Relaxed crystal structures

Tb4PdZn3 (P4/mmm), relaxed in r2SCAN:
{"group": "P4/mmm", "cell": {"a": 3.557, "c": 14.033}, "sites": [["Tb", "2g", 0, 0, 0.1208], ["Tb", "2g", 0, 0, 0.3748], ["Pd", "1c", 0.5, 0.5, 0], ["Zn", "1d", 0.5, 0.5, 0.5], ["Zn", "2h", 0.5, 0.5, 0.2497]]}

Pd2Pt5Zn (I4/mmm), relaxed in r2SCAN:
{"group": "I4/mmm", "cell": {"a": 3.895, "c": 15.724}, "sites": [["Pd", "4e", 0, 0, 0.2468], ["Pt", "2a", 0, 0, 0], ["Pt", "8g", 0, 0.5, 0.1219], ["Zn", "2b", 0, 0, 0.5]]}

Pd2Au5Zn (P4mm), relaxed in r2SCAN:
{"group": "P4mm", "cell": {"a": 4.069, "c": 7.927}, "sites": [["Zn", "1a", 0, 0, 0], ["Au", "1b", 0.5, 0.5, -0.0205], ["Pd", "2c", 0.5, 0, 0.2144], ["Au", "1a", 0, 0, 0.4632], ["Au", "1b", 0.5, 0.5, 0.4651], ["Au", "2c", 0.5, 0, 0.7317]]}

Pd2Au5Zn (Pbam), relaxed in r2SCAN:
{"group": "Pbam", "cell": {"a": 5.743, "b": 11.49, "c": 3.973}, "sites": [["Pd", "4g", 0.2328, 0.3822, 0], ["Au", "2b", 0, 0, 0.5], ["Au", "4g", 0.242, 0.1249, 0], ["Au", "4h", 0.0103, 0.7459, 0.5], ["Zn", "2d", 0, 0.5, 0.5]]}

Hf2Pd3Zn (C2/m), relaxed in r2SCAN:
{"group": "C2/m", "cell": {"a": 7.895, "b": 4.634, "c": 5.551, "beta": 87.81}, "sites": [["Zn", "2a", 0, 0, 0], ["Pd", "2c", 0, 0, 0.5], ["Hf", "4i", 0.3407, 0, 0.2995], ["Pd", "4i", 0.3175, 0, 0.7945]]}
